Relaxed point defects in NaPtPd2SiGe (Imm2)

Each is one defect in a periodic cell, named by the atoms that it adds and removes. Nearby atoms may have rearranged, and its site needn't be the most stable one. Unless it was free, the lattice is the bulk crystal's, which may come from another functional.

One interstitial He atom (Ge2HeNa2Pd4Pt2Si2), relaxed in r2SCAN with the lattice free:
13
Lattice="-0.0123 0 5.851 0 -9.9011 0 3.5685 -14.8517 2.918" pbc="T T T"
Pd 1.417 -12.508 1.161
Pd 1.417 -7.513 1.161
Na 0.525 -5.06 2.418
Pt 1.404 -10.01 2.664
Pd 2.066 -17.39 4.058
Pd 2.066 -12.532 4.058
Pt 2.084 -14.961 5.589
He 2.107 -10.01 5.576
Na 0.017 -10.01 5.666
Si 3.525 -22.97 5.911
Si 3.525 -16.853 5.911
Ge 3.511 -21.389 8.165
Ge 3.511 -18.434 8.165
